Relaxed structures: I4/mcm Ta2Ni(211) on Fm-3m TiC(100)

2 cells of Ta2Ni(211) on 8 of TiC(100), with [11-3] along [010]; the film is strained by +2.3% and −4.6% in the plane and +1.7% along its normal. The learned potential PET-MAD placed the film on the substrate, for up to three pairs of terminations. DFT then relaxed up to 6 Å on each side of the interface, with the rest of the substrate held and the rest of the film rigid, and the same atoms of each slab alone.

The interface (48 C, 20 Ni, 40 Ta and 48 Ti atoms), relaxed in r2SCAN+rVV10:
156
Lattice="-6.1178 6.1178 0 -3.0589 -9.1767 0 0 0 38.4" pbc="T T F"
C -3.06 -6.118 7.479
C -6.119 -3.059 7.479
C -3.06 -3.059 7.479
C -6.119 0 7.479
C -3.06 0 7.479
C -0.001 0 7.479
C -6.119 3.059 7.479
C -3.06 3.059 7.479
Ti -4.59 -4.588 7.579
Ti -1.531 -4.588 7.579
Ti -7.649 -1.529 7.579
Ti -4.59 -1.529 7.579
Ti -1.531 -1.529 7.579
Ti -4.59 1.53 7.579
Ti -1.531 1.53 7.579
Ti -4.59 4.589 7.579
Ti -3.06 -6.116 9.669
C -4.59 -4.589 9.652
C -1.531 -4.589 9.652
Ti -6.119 -3.057 9.669
Ti -3.06 -3.057 9.669
C -7.649 -1.53 9.652
C -4.59 -1.53 9.652
C -1.531 -1.53 9.652
Ti -6.119 0.002 9.669
Ti -3.06 0.002 9.669
Ti -0.001 0.002 9.669
C -4.59 1.529 9.652
C -1.531 1.529 9.652
Ti -6.119 3.061 9.669
Ti -3.06 3.061 9.669
C -4.59 4.588 9.652
C -3.059 -6.119 11.805
Ti -4.589 -4.586 11.813
Ti -1.531 -4.586 11.813
C -6.118 -3.06 11.805
C -3.059 -3.06 11.805
Ti -7.648 -1.527 11.813
Ti -4.589 -1.527 11.813
Ti -1.53 -1.527 11.813
C -6.118 -0.001 11.805
C -3.059 -0.001 11.805
C 0 -0.001 11.805
Ti -4.589 1.532 11.813
Ti -1.531 1.532 11.813
C -6.118 3.058 11.805
C -3.059 3.058 11.805
Ti -4.589 4.591 11.813
Ti -3.057 -9.159 13.939
Ti -3.064 -3.058 13.948
Ti -6.115 -3.04 13.947
Ti -6.121 3.041 13.948
Ti -3.06 3.041 13.946
Ti -3.049 -6.124 13.961
C -7.643 -4.589 13.984
C -4.588 -4.588 13.991
C -1.532 -4.581 13.976
C -7.649 -1.527 13.98
C -4.599 -1.526 13.985
C -1.537 -1.529 13.984
Ti -6.124 0.004 13.976
Ti -3.076 0.014 13.962
C -4.589 1.535 13.989
C -1.532 1.531 13.979
Ti -7.636 -4.592 16.009
Ti -4.596 -4.589 16.016
Ti -1.535 -1.524 15.999
Ti -1.561 -4.558 16.129
Ti -7.629 -1.539 16.108
Ti -4.594 -1.524 16.125
C -6.135 0.012 16.146
Ti -4.612 1.545 16.123
Ti -1.526 1.518 16.112
C -6.116 6.085 16.113
C -6.11 -6.098 16.193
C -3.065 -6.108 16.163
C -6.11 -3.091 16.181
C -3.078 -3.043 16.159
C -3.063 -0.012 16.165
C -6.12 3.094 16.167
Ti -9.137 -3.075 18.145
Ti -2.99 -6.181 18.223
Ti -6.207 0.05 18.199
Ti -3.137 0.026 18.235
Ti -6.109 3.082 18.242
C -1.573 -4.499 18.323
Ti -6.104 -3.047 18.28
Ti -3.124 -3.03 18.256
C -7.657 -1.567 18.333
C -1.514 1.492 18.283
Ti -2.978 2.921 18.267
C -4.622 -1.533 18.383
C -4.608 1.567 18.392
C -7.736 -4.348 19.059
C -1.563 -1.666 19.131
C -4.636 -4.669 19.204
Ni -1.152 0.765 20.038
Ni -5.251 -1.078 20.14
Ta -1.673 -3.767 20.42
Ta -7.67 -2.132 20.539
Ta -6.434 -4.998 20.592
Ta -4.966 1.472 20.556
Ta -3.748 -6.12 20.835
Ta -2.856 -0.92 20.817
Ta -6.137 4.499 20.859
Ta -4.472 -3.274 21.105
Ni -7.137 0.161 21.267
Ni -2.736 1.769 21.423
Ni -2.756 -4.63 22.573
Ni -4.402 3.076 22.562
Ta -0.778 0.474 22.71
Ta -5.348 -1.025 22.768
Ta -7.037 -3.569 23.024
Ta -2.351 -2.159 23.122
Ta -6.419 1.819 23.206
Ta -4.992 -5.761 23.268
Ta -8.109 -0.814 23.536
Ta -3.527 0.761 23.593
Ni -6.049 4.324 23.733
Ni -4.522 -3.312 23.75
Ni -6.239 -2.078 24.977
Ni -1.645 -0.531 24.972
Ta -2.655 -4.635 25.181
Ta -4.207 3.031 25.19
Ta -4.303 -7.254 25.53
Ta -5.832 0.394 25.53
Ta -8.358 -3.258 25.661
Ta -3.769 -1.729 25.661
Ta -5.41 -4.355 25.992
Ta -6.939 3.292 25.992
Ni -7.961 -0.814 26.193
Ni -3.373 0.716 26.193
Ni -3.58 -5.665 27.391
Ni -5.11 1.982 27.391
Ta -6.123 -2.102 27.631
Ta -1.534 -0.572 27.631
Ta -3.17 -3.192 27.947
Ta -4.699 4.455 27.947
Ta -7.24 0.775 28.055
Ta -2.652 2.304 28.055
Ta -2.73 -7.959 28.431
Ta -4.26 -0.311 28.431
Ni -5.321 -4.394 28.584
Ni -6.851 3.253 28.584
Ni -6.982 -3.127 29.932
Ni -2.394 -1.598 29.932
Ta -3.525 -5.694 29.963
Ta -5.055 1.953 29.963
Ta -6.671 -0.63 30.271
Ta -2.082 0.9 30.271
Ta -4.535 -2.798 30.359
Ta -6.064 4.849 30.359
Ta -6.241 -5.484 30.644
Ta -1.653 -3.955 30.644
Ni -2.722 -7.952 31.006
Ni -4.252 -0.305 31.006

The strained slab of I4/mcm Ta2Ni(211) alone (20 Ni and 40 Ta atoms), relaxed in r2SCAN+rVV10:
60
Lattice="-6.1178 6.1178 0 -3.0589 -9.1767 0 0 0 24" pbc="T T F"
Ni -5.524 -0.952 6.579
Ni -0.936 0.578 6.58
Ta -6.545 -4.973 6.914
Ta -1.957 -3.444 6.914
Ta -3.683 -6.141 7.156
Ta -7.655 -2.215 7.208
Ta -3.067 -0.686 7.208
Ta -5.213 1.506 7.156
Ta -4.67 -3.236 7.548
Ta -6.199 4.412 7.548
Ni -7.354 0.3 7.616
Ni -2.766 1.83 7.616
Ni -2.893 -4.546 8.959
Ni -4.422 3.101 8.959
Ta -5.463 -0.969 9.117
Ta -0.875 0.561 9.118
Ta -7.058 -3.581 9.496
Ta -2.47 -2.052 9.496
Ta -5.024 -5.754 9.626
Ta -6.554 1.894 9.626
Ta -8.205 -0.713 9.944
Ta -3.616 0.816 9.944
Ni -4.595 -3.267 10.185
Ni -6.124 4.38 10.185
Ni -6.331 -2.003 11.373
Ni -1.743 -0.474 11.373
Ta -2.763 -4.571 11.582
Ta -4.293 3.076 11.582
Ta -4.399 -7.193 11.932
Ta -5.928 0.454 11.932
Ta -8.454 -3.197 12.063
Ta -3.865 -1.668 12.063
Ta -5.506 -4.295 12.394
Ta -7.035 3.353 12.394
Ni -8.057 -0.753 12.595
Ni -3.469 0.776 12.595
Ni -3.676 -5.605 13.793
Ni -5.206 2.043 13.793
Ta -6.219 -2.041 14.033
Ta -1.63 -0.512 14.033
Ta -3.266 -3.131 14.348
Ta -4.795 4.516 14.348
Ta -7.336 0.835 14.457
Ta -2.747 2.365 14.457
Ta -2.826 -7.898 14.833
Ta -4.356 -0.251 14.833
Ni -5.417 -4.333 14.986
Ni -6.946 3.314 14.986
Ni -7.078 -3.067 16.334
Ni -2.49 -1.537 16.334
Ta -3.621 -5.634 16.365
Ta -5.151 2.013 16.365
Ta -6.767 -0.569 16.673
Ta -2.178 0.96 16.673
Ta -4.63 -2.738 16.761
Ta -6.16 4.91 16.761
Ta -6.337 -5.424 17.046
Ta -1.748 -3.894 17.046
Ni -2.818 -7.891 17.408
Ni -4.347 -0.244 17.408

The interface (48 C, 20 Ni, 40 Ta and 48 Ti atoms), relaxed in r2SCAN+rVV10:
156
Lattice="-6.1178 6.1178 0 -3.0589 -9.1767 0 0 0 38.4" pbc="T T F"
C -3.06 -6.118 7.077
C -6.119 -3.059 7.077
C -3.06 -3.059 7.077
C -6.119 0 7.077
C -3.06 0 7.077
C -0.001 0 7.077
C -6.119 3.059 7.077
C -3.06 3.059 7.077
Ti -4.59 -4.588 7.178
Ti -1.531 -4.588 7.178
Ti -7.649 -1.529 7.178
Ti -4.59 -1.529 7.178
Ti -1.531 -1.529 7.178
Ti -4.59 1.53 7.178
Ti -1.531 1.53 7.178
Ti -4.59 4.589 7.178
Ti -3.06 -6.116 9.267
C -4.59 -4.589 9.25
C -1.531 -4.589 9.25
Ti -6.119 -3.057 9.267
Ti -3.06 -3.057 9.267
C -7.649 -1.53 9.25
C -4.59 -1.53 9.25
C -1.531 -1.53 9.25
Ti -6.119 0.002 9.267
Ti -3.06 0.002 9.267
Ti -0.001 0.002 9.267
C -4.59 1.529 9.25
C -1.531 1.529 9.25
Ti -6.119 3.061 9.267
Ti -3.06 3.061 9.267
C -4.59 4.588 9.25
C -3.059 -6.119 11.403
Ti -4.589 -4.586 11.411
Ti -1.531 -4.586 11.411
C -6.118 -3.06 11.403
C -3.059 -3.06 11.403
Ti -7.648 -1.527 11.411
Ti -4.589 -1.527 11.411
Ti -1.53 -1.527 11.411
C -6.118 -0.001 11.403
C -3.059 -0.001 11.403
C 0 -0.001 11.403
Ti -4.589 1.532 11.411
Ti -1.531 1.532 11.411
C -6.118 3.058 11.403
C -3.059 3.058 11.403
Ti -4.589 4.591 11.411
Ti -3.065 -9.167 13.548
Ti -6.12 -3.061 13.548
Ti -3.057 0.014 13.545
Ti -6.124 3.046 13.55
Ti -3.063 -6.118 13.565
C -4.587 -4.586 13.576
C -1.53 -4.59 13.581
Ti -3.056 -3.073 13.55
C -7.654 -1.531 13.562
C -4.591 -1.531 13.589
C -1.534 -1.533 13.582
Ti -6.128 0.008 13.558
C -4.592 1.532 13.574
C -1.539 1.531 13.579
Ti -3.056 3.055 13.562
C -4.588 4.588 13.589
Ti -4.585 -1.53 15.618
Ti -4.598 4.583 15.632
Ti -4.6 -7.631 15.695
C -3.072 -6.128 15.73
Ti -4.594 -4.578 15.719
Ti -1.542 -4.621 15.702
C -6.114 -3.057 15.734
Ti -7.643 -1.542 15.705
Ti -1.541 -1.535 15.669
C -3.071 0.001 15.737
C -0.017 -0.024 15.723
Ti -4.594 1.541 15.711
C -6.117 3.059 15.741
C -6.128 -6.084 15.782
C -3.053 -3.048 15.766
C -6.109 -0.022 15.76
Ti -3.11 -6.165 17.784
Ti -6.1 -3.064 17.788
Ti -2.973 -3.104 17.834
Ti -6.13 -0.029 17.85
Ti -0.096 -0.01 17.757
Ti -3.075 0.116 17.757
Ti -6.145 2.978 17.775
Ti -6.072 -6.049 17.882
C -7.675 -1.596 17.861
C -4.575 -4.54 17.991
C -7.638 1.449 17.969
C -4.596 1.563 17.96
C -1.56 1.551 17.982
C -1.532 -1.553 18.193
C -7.708 -4.512 18.526
C -4.569 -1.643 18.653
Ta -7.729 -2.189 19.891
Ta -2.877 -1.054 20.026
Ta -1.869 -5.34 20.053
Ta -4.574 -3.735 20.077
Ta -4.471 1.869 20.102
Ta -6.279 4.26 20.121
Ta -4.367 -7.859 20.241
Ni -6.836 -4.731 20.375
Ta -5.592 -0.775 20.616
Ni -2.239 -3.182 20.921
Ni -8.638 -3.367 21.921
Ta -5.098 -5.936 22.085
Ni -3.954 -1.972 22.078
Ta -6.439 1.653 22.191
Ta -8.099 -0.886 22.435
Ta -6.128 -3.168 22.529
Ta -3.542 0.612 22.461
Ta -1.515 -1.491 22.718
Ta -4.719 3.52 22.869
Ta -3.167 -4.252 23.002
Ni -1.09 0.992 23.104
Ni -5.657 -0.662 23.217
Ni -2.831 2.181 24.345
Ni -7.401 0.628 24.379
Ta -8.417 -3.421 24.57
Ta -3.806 -1.928 24.619
Ta -5.483 -4.555 24.89
Ta -6.983 3.098 24.934
Ta -3.421 -6.669 25.034
Ta -4.939 1 25.048
Ta -6.568 -1.642 25.387
Ta -1.979 -0.112 25.387
Ni -2.998 -4.205 25.602
Ni -4.528 3.443 25.602
Ni -4.738 -2.942 26.782
Ni -6.268 4.706 26.782
Ta -7.287 0.612 27.033
Ta -2.698 2.141 27.033
Ta -2.793 -8.123 27.34
Ta -4.323 -0.475 27.34
Ta -6.86 -4.155 27.459
Ta -2.272 -2.626 27.459
Ta -3.898 -5.247 27.813
Ta -5.428 2.4 27.813
Ni -6.473 -1.672 27.996
Ni -1.885 -0.143 27.996
Ni -8.161 -0.416 29.337
Ni -3.572 1.113 29.337
Ta -4.637 -2.973 29.366
Ta -6.166 4.674 29.366
Ta -6.338 -5.571 29.734
Ta -1.749 -4.041 29.734
Ta -4.184 -7.713 29.762
Ta -5.713 -0.066 29.762
Ta -7.381 -2.743 30.061
Ta -2.792 -1.213 30.061
Ni -3.868 -5.272 30.442
Ni -5.397 2.375 30.442
Ni -5.626 -3.918 31.409
Ni -1.037 -2.389 31.409

The strained slab of I4/mcm Ta2Ni(211) alone (20 Ni and 40 Ta atoms), relaxed in r2SCAN+rVV10:
60
Lattice="-6.1178 6.1178 0 -3.0589 -9.1767 0 0 0 25.6" pbc="T T F"
Ta -7.735 -2.312 7.016
Ta -3.146 -0.783 7.016
Ta -4.876 -3.547 7.323
Ta -6.407 4.103 7.322
Ta -2.548 -5.623 7.4
Ta -4.079 2.024 7.401
Ta -5.857 -0.615 7.682
Ta -1.268 0.915 7.682
Ni -7.002 -4.682 7.756
Ni -2.414 -3.152 7.755
Ta -5.073 -5.978 9.138
Ni -8.649 -3.443 9.059
Ni -4.06 -1.914 9.058
Ta -6.602 1.669 9.136
Ta -8.201 -0.957 9.606
Ta -3.613 0.572 9.606
Ta -6.19 -3.114 9.75
Ta -1.602 -1.584 9.75
Ta -3.239 -4.212 10.042
Ta -4.769 3.435 10.042
Ni -5.742 -0.63 10.292
Ni -1.154 0.9 10.292
Ni -7.471 0.634 11.463
Ni -2.883 2.163 11.463
Ta -8.485 -3.464 11.68
Ta -3.896 -1.934 11.68
Ta -5.531 -4.593 12.011
Ta -7.06 3.054 12.011
Ta -3.489 -6.667 12.17
Ta -5.019 0.98 12.17
Ta -6.638 -1.661 12.493
Ta -2.05 -0.131 12.493
Ni -3.069 -4.224 12.708
Ni -4.598 3.424 12.708
Ni -4.809 -2.961 13.888
Ni -6.339 4.687 13.888
Ta -7.357 0.593 14.139
Ta -2.769 2.122 14.139
Ta -2.864 -8.142 14.446
Ta -4.393 -0.494 14.446
Ta -6.931 -4.174 14.565
Ta -2.343 -2.645 14.565
Ta -3.969 -5.266 14.919
Ta -5.499 2.381 14.919
Ni -6.544 -1.691 15.102
Ni -1.956 -0.162 15.102
Ni -8.232 -0.435 16.443
Ni -3.643 1.094 16.443
Ta -4.707 -2.992 16.472
Ta -6.237 4.655 16.472
Ta -6.409 -5.59 16.84
Ta -1.82 -4.06 16.84
Ta -4.254 -7.732 16.868
Ta -5.784 -0.085 16.868
Ta -7.451 -2.762 17.167
Ta -2.863 -1.232 17.167
Ni -3.939 -5.291 17.548
Ni -5.468 2.356 17.548
Ni -5.697 -3.937 18.515
Ni -1.108 -2.408 18.515

The interface (48 C, 20 Ni, 40 Ta and 48 Ti atoms), relaxed in r2SCAN+rVV10:
156
Lattice="-6.1178 6.1178 0 -3.0589 -9.1767 0 0 0 38.4" pbc="T T F"
C -3.06 -6.118 7.486
C -6.119 -3.059 7.486
C -3.06 -3.059 7.486
C -6.119 0 7.486
C -3.06 0 7.486
C -0.001 0 7.486
C -6.119 3.059 7.486
C -3.06 3.059 7.486
Ti -4.59 -4.588 7.586
Ti -1.531 -4.588 7.586
Ti -7.649 -1.529 7.586
Ti -4.59 -1.529 7.586
Ti -1.531 -1.529 7.586
Ti -4.59 1.53 7.586
Ti -1.531 1.53 7.586
Ti -4.59 4.589 7.586
Ti -3.06 -6.116 9.675
C -4.59 -4.589 9.659
C -1.531 -4.589 9.659
Ti -6.119 -3.057 9.675
Ti -3.06 -3.057 9.675
C -7.649 -1.53 9.659
C -4.59 -1.53 9.659
C -1.531 -1.53 9.659
Ti -6.119 0.002 9.675
Ti -3.06 0.002 9.675
Ti -0.001 0.002 9.675
C -4.59 1.529 9.659
C -1.531 1.529 9.659
Ti -6.119 3.061 9.675
Ti -3.06 3.061 9.675
C -4.59 4.588 9.659
C -3.059 -6.119 11.812
Ti -4.589 -4.586 11.82
Ti -1.531 -4.586 11.82
C -6.118 -3.06 11.812
C -3.059 -3.06 11.812
Ti -7.648 -1.527 11.82
Ti -4.589 -1.527 11.82
Ti -1.53 -1.527 11.82
C -6.118 -0.001 11.812
C -3.059 -0.001 11.812
C 0 -0.001 11.812
Ti -4.589 1.532 11.82
Ti -1.531 1.532 11.82
C -6.118 3.058 11.812
C -3.059 3.058 11.812
Ti -4.589 4.591 11.82
C -4.587 -7.646 13.98
Ti -3.058 -6.12 13.975
C -4.585 -4.594 13.988
Ti -6.117 -3.066 13.973
Ti -3.049 -3.064 13.969
C -7.644 -1.534 13.972
C -4.579 -1.535 13.97
C -1.52 -1.538 13.984
Ti -6.112 0 13.971
Ti -3.053 0 13.967
C -7.638 1.526 13.983
C -4.581 1.531 13.99
Ti -6.109 3.056 13.975
Ti -3.058 3.058 13.976
C -4.587 4.585 13.986
Ti -6.114 6.111 13.975
Ti -4.58 -7.636 16.117
Ti -4.585 -4.594 16.106
C -6.105 -3.071 16.136
C -3.043 -3.079 16.14
Ti -1.507 -1.55 16.107
Ti -7.649 -1.538 16.094
Ti -4.567 -1.542 16.09
C -6.1 -0.006 16.123
C -3.045 -0.006 16.12
C -0.005 -0.016 16.145
Ti -7.621 1.513 16.122
Ti -4.582 1.532 16.115
Ti -4.585 4.576 16.134
C -6.114 -6.11 16.179
C -3.055 -6.114 16.152
C -6.099 3.047 16.196
Ti -3.025 -0.002 18.141
Ti -3.043 -6.109 18.241
Ti -3.028 -3.109 18.191
Ti -6.104 -3.036 18.197
C -7.64 -1.542 18.188
C -4.56 -1.548 18.238
Ti -6.093 -0.054 18.182
Ti -0.042 -0.01 18.22
C -4.591 -7.628 18.276
Ti -6.113 -6.102 18.276
C -7.594 1.481 18.34
Ti -6.091 3.033 18.32
C -7.656 -4.561 18.389
C -1.54 -1.561 18.377
C -4.531 1.483 18.42
C -4.561 -4.562 18.453
Ni -7.927 -1.675 19.981
Ni -4.663 -7.375 20.148
Ni -4.336 -1.54 20.056
Ni -7.062 1.095 20.18
Ta -7.492 -4.202 20.482
Ta -2.02 -1.614 20.452
Ta -4.368 1.059 20.5
Ta -4.655 -4.278 20.613
Ni -3.238 3.045 21.441
Ta -2.74 -6.169 21.492
Ta -5.991 3.038 21.537
Ta -6.128 -1.642 21.573
Ta -0.56 0.237 21.633
Ni -2.265 -3.803 21.765
Ni -3.975 -2.577 22.688
Ta -6.477 0.829 23.115
Ni -5.374 4.974 23.092
Ta -3.58 -0.137 23.221
Ta -4.859 -6.812 23.272
Ta -5.984 -4.014 23.433
Ta -8.079 -1.687 23.635
Ta -1.514 -2.287 23.686
Ta -3.104 -4.868 24.012
Ta -4.592 2.6 23.993
Ni -5.573 -1.446 24.14
Ni -1.074 0.114 24.17
Ni -7.331 -0.153 25.378
Ni -2.743 1.376 25.378
Ta -3.765 -2.717 25.594
Ta -5.295 4.931 25.594
Ta -5.407 -5.338 25.925
Ta -6.937 2.309 25.925
Ta -3.345 -7.46 26.057
Ta -4.874 0.187 26.057
Ta -6.52 -2.441 26.356
Ta -1.931 -0.911 26.356
Ni -2.954 -5.025 26.601
Ni -4.483 2.622 26.601
Ni -4.69 -3.754 27.786
Ni -6.219 3.894 27.786
Ta -7.231 -0.185 28.018
Ta -2.643 1.345 28.018
Ta -8.862 -2.805 28.326
Ta -4.273 -1.276 28.326
Ta -6.825 -4.956 28.439
Ta -2.236 -3.426 28.439
Ta -3.873 -6.032 28.906
Ta -5.402 1.615 28.906
Ni -6.411 -2.48 28.952
Ni -1.823 -0.951 28.952
Ni -8.07 -1.211 30.306
Ni -3.482 0.318 30.306
Ta -4.628 -3.77 30.359
Ta -6.157 3.877 30.359
Ta -1.728 -4.843 30.63
Ta -3.258 2.804 30.63
Ta -5.623 -0.828 30.701
Ta -1.034 0.701 30.701
Ta -7.329 -3.569 31.004
Ta -2.74 -2.04 31.004

The strained slab of I4/mcm Ta2Ni(211) alone (20 Ni and 40 Ta atoms), relaxed in r2SCAN+rVV10:
60
Lattice="-6.1178 6.1178 0 -3.0589 -9.1767 0 0 0 25.6" pbc="T T F"
Ni -6.888 -1.361 7.004
Ni -4.563 -0.596 7.056
Ni -6.369 0.776 8.027
Ni -4.835 -6.871 8.098
Ta -7.399 -3.332 8.441
Ta -2.784 -1.769 8.446
Ta -2.387 -6.611 8.713
Ta -4.516 -4.431 8.7
Ta -6.046 3.202 8.704
Ta -3.912 1.07 8.757
Ni -2.057 -4.129 9.15
Ta -5.534 -1.534 9.107
Ta -0.908 0.011 9.094
Ni -3.595 3.536 9.19
Ni -3.724 -2.841 10.507
Ni -5.264 4.808 10.522
Ta -4.769 -6.905 10.657
Ta -6.303 0.746 10.681
Ta -7.902 -1.88 11.028
Ta -3.301 -0.345 11.033
Ta -5.867 -4.042 11.173
Ta -1.273 -2.513 11.154
Ta -2.924 -5.131 11.483
Ta -4.447 2.521 11.503
Ni -5.428 -1.559 11.727
Ni -0.843 -0.024 11.719
Ni -7.159 -0.301 12.925
Ni -2.571 1.228 12.925
Ta -3.593 -2.865 13.141
Ta -5.122 4.783 13.141
Ta -5.235 -5.486 13.472
Ta -6.765 2.161 13.472
Ta -3.173 -7.608 13.604
Ta -4.702 0.039 13.604
Ta -6.348 -2.589 13.902
Ta -1.759 -1.059 13.902
Ni -2.782 -5.173 14.147
Ni -4.311 2.474 14.147
Ni -4.518 -3.902 15.333
Ni -6.047 3.746 15.333
Ta -7.059 -0.333 15.565
Ta -2.47 1.197 15.565
Ta -8.69 -2.953 15.873
Ta -4.101 -1.424 15.873
Ta -6.653 -5.104 15.986
Ta -2.064 -3.574 15.986
Ta -3.701 -6.18 16.453
Ni -6.239 -2.628 16.499
Ni -1.651 -1.099 16.499
Ta -5.23 1.467 16.453
Ta -4.455 -3.918 17.906
Ni -7.898 -1.359 17.852
Ni -3.31 0.17 17.852
Ta -5.985 3.729 17.906
Ta -5.45 -0.976 18.248
Ta -0.862 0.553 18.248
Ta -7.674 1.127 18.176
Ta -3.086 2.656 18.176
Ta -7.156 -3.717 18.551
Ta -2.568 -2.188 18.551
